Relaxed structures: Pnnm CaBr2(010) on P-3m1 MgAl2C2(10-11)

3 cells of CaBr2(010) on 4 of MgAl2C2(10-11), with [100] along [1-210]; the film is strained by +2.1% and −0.7% in the plane and −0.9% along its normal. The learned potential PET-MAD placed the film on the substrate, for up to three pairs of terminations. DFT then relaxed up to 6 Å on each side of the interface, with the rest of the substrate held and the rest of the film rigid, and the same atoms of each slab alone.

The interface (56 Al, 36 Br, 56 C, 18 Ca and 28 Mg atoms), relaxed in r2SCAN+rVV10:
194
Lattice="-6.7324 0 0 0 -12.9119 0 0 0 51.84" pbc="T T F"
Al -3.369 -10.642 6.65
Al -0.003 -10.642 6.65
Al -5.052 -4.186 6.65
Al -1.686 -4.186 6.65
C -5.051 -9.737 7.091
C -1.684 -9.737 7.091
C -3.368 -3.281 7.091
C -0.001 -3.281 7.091
Mg -6.73 -7.785 7.227
Mg -3.364 -7.785 7.227
Mg -5.047 -1.329 7.227
Mg -1.681 -1.329 7.227
C -3.368 -12.511 7.464
C -0.002 -12.511 7.464
C -5.051 -6.055 7.464
C -1.685 -6.055 7.464
Al -5.052 -11.737 8.174
Al -1.686 -11.737 8.174
Al -3.369 -5.281 8.174
Al -0.003 -5.281 8.174
Al -5.05 -9.259 9.051
Al -1.683 -9.259 9.051
Al -3.366 -2.803 9.051
Al 0 -2.803 9.051
C -3.366 -8.408 9.73
C 0 -8.408 9.73
C -5.049 -1.952 9.73
C -1.683 -1.952 9.73
Mg -5.051 -6.582 9.936
Mg -1.684 -6.582 9.936
Mg -3.368 -0.126 9.936
Mg -0.001 -0.126 9.936
C -5.049 -11.222 10.107
C -1.683 -11.222 10.107
C -3.366 -4.766 10.107
C 0 -4.766 10.107
Al -3.367 -10.354 10.73
Al -0.001 -10.354 10.73
Al -5.05 -3.898 10.73
Al -1.684 -3.898 10.73
Al -3.366 -7.944 11.687
Al 0 -7.944 11.687
Al -5.049 -1.488 11.687
Al -1.683 -1.488 11.687
C -5.049 -7.09 12.345
C -1.683 -7.09 12.345
C -3.366 -0.635 12.345
C 0 -0.635 12.345
Mg -5.049 -11.722 12.51
Mg -1.683 -11.722 12.51
Mg -3.366 -5.266 12.51
Mg 0 -5.266 12.51
C -3.366 -9.896 12.676
C 0 -9.896 12.676
C -5.049 -3.441 12.676
C -1.683 -3.441 12.676
Al -5.049 -9.043 13.333
Al -1.683 -9.043 13.333
Al -3.366 -2.587 13.333
Al 0 -2.587 13.333
Al -5.049 -6.627 14.288
Al -1.683 -6.627 14.288
Al -3.366 -0.171 14.288
Al 0 -0.171 14.288
C -5.049 -12.23 14.946
C -1.683 -12.23 14.946
C -3.366 -5.774 14.946
C 0 -5.774 14.946
Mg -3.366 -10.405 15.111
Mg 0 -10.405 15.111
Mg -5.049 -3.949 15.111
Mg -1.683 -3.949 15.111
C -5.049 -8.58 15.277
C -1.683 -8.58 15.277
C -3.366 -2.124 15.277
C 0 -2.124 15.277
Al -3.366 -7.727 15.934
Al 0 -7.727 15.934
Al -5.049 -1.271 15.934
Al -1.683 -1.271 15.934
Al -5.049 -11.767 16.89
Al -1.683 -11.767 16.89
Al -3.366 -5.311 16.89
Al 0 -5.311 16.89
C -3.366 -10.914 17.547
C 0 -10.914 17.547
C -5.049 -4.458 17.547
C -1.683 -4.458 17.547
Mg -5.049 -9.089 17.712
Mg -1.683 -9.089 17.712
Mg -3.366 -2.633 17.712
Mg 0 -2.633 17.712
C -3.366 -7.264 17.878
C 0 -7.264 17.878
C -5.049 -0.808 17.878
C -1.683 -0.808 17.878
Al -3.366 -12.864 18.54
Al -0.001 -12.868 18.544
Al -5.049 -6.402 18.534
Al -1.685 -6.402 18.531
Al -3.374 -10.463 19.496
Al -0.017 -10.467 19.498
Al -5.04 -3.988 19.502
Al -1.676 -3.991 19.497
C -5.065 -9.598 20.099
C -1.694 -9.617 20.142
C -6.73 -3.13 20.156
C -3.351 -3.133 20.172
Mg -3.381 -7.769 20.292
Mg -0.025 -7.781 20.273
Mg -5.035 -1.316 20.333
Mg -1.672 -1.314 20.301
C -3.376 -12.406 20.502
C -0.022 -12.412 20.519
C -5.038 -5.927 20.479
C -1.674 -5.935 20.479
Al -6.721 -5.086 21.142
Al -5.061 -11.559 21.172
Al -1.71 -11.565 21.216
Al -3.353 -5.085 21.159
Al -5.08 -9.085 22.017
Al -1.727 -9.08 22.059
Al -6.688 -2.659 22.118
Al -3.36 -2.622 22.129
C -0.032 -8.285 22.718
C -3.399 -8.249 22.686
Mg -1.667 -6.574 22.85
C -5.033 -1.861 22.828
Mg -5.072 -6.567 22.89
C -1.657 -1.877 22.869
Mg -6.685 -0.141 23.027
C -5.085 -11.026 23.092
C -3.341 -4.667 23.138
C -6.69 -4.647 23.105
Mg -3.43 -0.089 23.14
C -1.749 -11.017 23.224
Al -3.451 -10.069 23.632
Al -0.021 -10.135 23.576
Al -1.645 -3.793 23.586
Al -5.022 -3.76 23.7
Br -4.112 -0.013 25.938
Br -4.286 -9.035 26.031
Br -4.767 -4.169 26.245
Ca -2.983 -6.518 26.52
Ca -2.694 -2.233 26.783
Ca -2.459 -10.933 27.035
Br -1.004 -8.533 27.714
Br -0.778 -0.239 27.724
Br -1.277 -4.527 27.819
Br -4.405 -6.581 29.064
Br -4.334 -10.881 29.239
Br -4.29 -2.222 29.245
Ca -6.032 -8.703 30.11
Ca -6.025 -4.403 30.071
Ca -5.991 -0.12 30.177
Br -0.806 -10.866 31.322
Br -0.806 -6.562 31.322
Br -0.806 -2.258 31.322
Br -4.172 -8.714 32.362
Br -4.172 -4.41 32.362
Br -4.172 -0.106 32.362
Ca -2.656 -10.866 33.551
Ca -2.656 -6.562 33.551
Ca -2.656 -2.258 33.551
Br -1.14 -8.714 34.74
Br -1.14 -4.41 34.74
Br -1.14 -0.106 34.74
Br -4.506 -10.866 35.781
Br -4.506 -6.562 35.781
Br -4.506 -2.258 35.781
Ca -6.022 -8.714 36.97
Ca -6.022 -4.41 36.97
Ca -6.022 -0.106 36.97
Br -0.806 -10.866 38.159
Br -0.806 -6.562 38.159
Br -0.806 -2.258 38.159
Br -4.172 -8.714 39.199
Br -4.172 -4.41 39.199
Br -4.172 -0.106 39.199
Ca -2.651 -10.867 40.382
Ca -2.651 -6.563 40.382
Ca -2.651 -2.259 40.382
Br -1.032 -8.715 41.412
Br -1.032 -4.411 41.412
Br -1.032 -0.107 41.412
Br -4.284 -10.867 42.761
Br -4.284 -6.563 42.761
Br -4.284 -2.259 42.761
Ca -6.06 -8.713 43.696
Ca -6.06 -4.409 43.696
Ca -6.06 -0.105 43.696
Br -0.545 -10.866 45.018
Br -0.545 -6.562 45.018
Br -0.545 -2.258 45.018

The strained slab of Pnnm CaBr2(010) alone (36 Br and 18 Ca atoms), relaxed in r2SCAN+rVV10:
54
Lattice="-6.7324 0 0 0 -12.9119 0 0 0 33.6" pbc="T T F"
Br -3.872 -4.416 6.965
Br -3.899 -0.098 7.003
Br -4.141 -8.719 7.165
Ca -2.85 -10.854 8.443
Ca -2.866 -6.572 8.43
Ca -2.834 -2.26 8.423
Br -1.069 -8.705 9.356
Br -1.096 -4.417 9.412
Br -1.087 -0.098 9.41
Br -4.552 -10.867 10.728
Br -4.557 -6.547 10.723
Br -4.578 -2.257 10.685
Ca -6.173 -8.71 11.745
Ca -6.176 -4.404 11.766
Ca -6.172 -0.102 11.765
Br -0.961 -10.861 12.94
Br -0.961 -6.556 12.94
Br -0.961 -2.253 12.94
Br -4.327 -8.709 13.98
Br -4.327 -4.404 13.98
Br -4.327 -0.101 13.98
Ca -2.811 -10.861 15.169
Ca -2.811 -6.556 15.169
Ca -2.811 -2.253 15.169
Br -1.295 -8.709 16.358
Br -1.295 -4.404 16.358
Br -1.295 -0.101 16.358
Br -4.661 -10.861 17.398
Br -4.661 -6.556 17.398
Br -4.661 -2.253 17.398
Ca -6.177 -8.709 18.587
Ca -6.177 -4.404 18.587
Ca -6.177 -0.101 18.587
Br -0.961 -10.861 19.776
Br -0.961 -6.556 19.776
Br -0.961 -2.253 19.776
Br -4.327 -8.709 20.817
Br -4.327 -4.404 20.817
Br -4.327 -0.101 20.817
Ca -2.807 -10.861 22
Ca -2.807 -6.557 22
Ca -2.807 -2.253 22
Br -1.187 -8.709 23.03
Br -1.187 -4.405 23.03
Br -1.187 -0.102 23.03
Br -4.439 -10.862 24.378
Br -4.439 -6.558 24.378
Br -4.439 -2.254 24.378
Ca -6.215 -8.708 25.314
Ca -6.215 -4.404 25.314
Ca -6.215 -0.1 25.314
Br -0.701 -10.86 26.635
Br -0.701 -6.556 26.635
Br -0.701 -2.252 26.635
